Relaxed structures: In0.5625Ga0.4375Sb/In0.875Al0.125As0.875Sb0.125 on Al0.75Ga0.25Sb(001)

Each layer is strained to the substrate's lattice, and an alloy is one quasirandom cell.

Bulk In0.5625Ga0.4375Sb, strained in its (001) plane (7 Ga, 9 In and 16 Sb atoms), relaxed in r2SCAN+rVV10:
32
Lattice="8.6988 0 0 0 8.6988 0 0 0 13.0659" pbc="T T T"
Ga 4.397 4.391 0.87
In 8.669 4.383 0.865
In 8.657 8.65 0.871
In 4.387 8.663 0.87
Sb 2.268 4.447 2.422
Sb 6.446 4.353 2.535
Sb 2.172 8.591 2.56
Sb 6.521 0.005 2.671
In 2.185 2.22 4.106
Ga 6.503 2.229 4.119
Ga 2.192 6.464 4.101
Ga 6.509 6.478 4.11
Sb 0 6.426 5.609
Sb 4.35 6.441 5.634
Sb 4.444 2.265 5.742
Sb 8.595 2.273 5.718
Ga 4.384 4.391 7.289
Ga 8.661 4.388 7.287
In 4.386 8.666 7.302
In 8.655 8.664 7.301
Sb 2.175 4.356 8.752
Sb 6.521 4.445 8.87
Sb 2.183 0.008 8.962
Sb 6.507 8.597 9.078
In 2.205 2.248 10.59
In 6.501 2.232 10.595
In 2.199 6.463 10.585
Ga 6.499 6.457 10.587
Sb 8.597 6.504 12.154
Sb 0.006 2.177 12.275
Sb 4.451 6.422 12.251
Sb 4.353 2.281 12.372

Bulk In0.875Al0.125As0.875Sb0.125, strained in its (001) plane (2 Al, 14 As, 14 In and 2 Sb atoms), relaxed in r2SCAN+rVV10:
32
Lattice="8.6988 0 0 0 8.6988 0 0 0 12.0316" pbc="T T T"
In 0.106 8.688 0.625
Al 4.229 8.682 0.636
In 0.021 4.357 0.694
In 4.325 4.37 0.719
As 2.26 0.022 2.143
Sb 6.445 0.004 2.117
As 2.158 4.331 2.226
As 6.54 4.33 2.192
In 2.111 6.543 3.648
In 2.188 2.162 3.741
In 6.615 6.448 3.724
In 6.517 2.237 3.816
As 0.031 2.182 5.297
As 4.323 2.191 5.317
As 0.032 6.518 5.269
Sb 4.342 6.51 5.283
In 0.04 4.364 6.827
In 0.023 8.687 6.794
In 4.329 0.07 6.878
In 4.317 4.282 6.908
As 6.542 0.015 8.299
As 6.534 4.335 8.333
As 2.17 4.443 8.421
As 2.156 8.61 8.387
In 2.177 2.174 9.796
In 6.51 2.156 9.828
Al 2.184 6.53 9.786
In 6.497 6.543 9.803
As 0.107 6.507 11.161
As 4.223 6.608 11.248
As 4.324 2.092 11.339
As 0.009 2.19 11.251

A superlattice of the two layers (3 Al, 20 As, 11 Ga, 34 In and 28 Sb atoms), relaxed in r2SCAN:
96
Lattice="8.6988 0 0 0 8.6988 0 0 0 37.6541" pbc="T T T"
In 0.015 4.35 0.788
In 8.677 8.691 0.848
In 4.378 0.105 0.972
Ga 4.349 4.249 0.955
Sb 6.487 4.318 2.503
Sb 2.227 4.372 2.481
Sb 2.145 8.626 2.606
Sb 6.563 0.025 2.685
Ga 6.549 2.236 4.138
Ga 2.191 6.454 4.087
Ga 6.519 6.461 4.074
In 2.151 2.198 4.208
Sb 0 6.422 5.602
Sb 4.36 6.435 5.613
Sb 4.469 2.257 5.746
Sb 8.578 2.263 5.799
Ga 4.39 4.389 7.279
Ga 8.661 4.405 7.304
In 8.654 8.633 7.332
In 4.394 8.654 7.305
Sb 2.183 4.365 8.748
Sb 6.518 4.448 8.868
Sb 2.191 0.007 8.979
Sb 6.505 8.588 9.097
In 6.51 2.238 10.595
In 2.2 2.265 10.594
Ga 6.501 6.444 10.587
In 2.193 6.456 10.595
Sb 4.456 6.41 12.233
Sb 8.588 6.471 12.164
Sb 0.003 2.206 12.293
Sb 4.357 2.298 12.363
Ga 4.408 4.405 13.935
In 8.646 8.644 13.902
In 4.384 8.658 13.882
In 8.637 4.387 14.001
Sb 2.291 4.48 15.486
Sb 2.176 8.569 15.558
Sb 6.397 4.363 15.676
Sb 6.502 8.693 15.686
In 2.233 2.202 17.07
Ga 6.445 2.17 17.185
Ga 2.214 6.496 17.169
Ga 6.475 6.536 17.218
Sb 8.633 2.23 18.622
Sb 0.015 6.477 18.641
Sb 4.388 2.104 18.832
Sb 4.322 6.595 18.78
In 0.085 0.027 20.282
In 8.675 4.327 20.43
Al 4.241 8.69 20.417
In 4.363 4.361 20.476
As 2.222 0.034 21.846
Sb 6.473 0.018 21.863
As 2.148 4.323 21.927
As 6.544 4.316 21.982
In 2.099 6.541 23.352
In 2.18 2.169 23.469
In 6.635 6.459 23.471
In 6.523 2.224 23.593
As 0.042 2.182 25.048
As 0.047 6.52 25.01
Sb 4.334 6.516 24.993
As 4.31 2.19 25.058
In 0.029 8.685 26.535
In 4.318 0.064 26.609
In 4.311 4.294 26.635
In 0.043 4.367 26.566
As 6.539 0.016 28.024
As 6.532 4.339 28.062
As 2.156 8.609 28.124
As 2.168 4.447 28.157
In 2.173 2.173 29.526
Al 2.179 6.535 29.518
In 6.505 6.547 29.531
In 6.516 2.156 29.555
As 0.111 6.523 30.9
As 0.013 2.18 30.993
As 4.223 6.61 30.961
As 4.324 2.096 31.054
In 0.033 4.364 32.445
In 0.111 8.688 32.429
Al 4.222 8.684 32.367
In 4.319 4.376 32.459
As 2.296 0.02 33.918
Sb 6.411 0 33.868
As 6.535 4.34 33.914
As 2.169 4.344 33.983
In 2.168 6.542 35.433
In 2.224 2.176 35.496
In 6.493 2.252 35.527
In 6.577 6.439 35.465
As 0.015 2.155 36.967
As 0.021 6.539 36.959
As 4.35 2.281 37.112
Sb 4.371 6.431 37.14
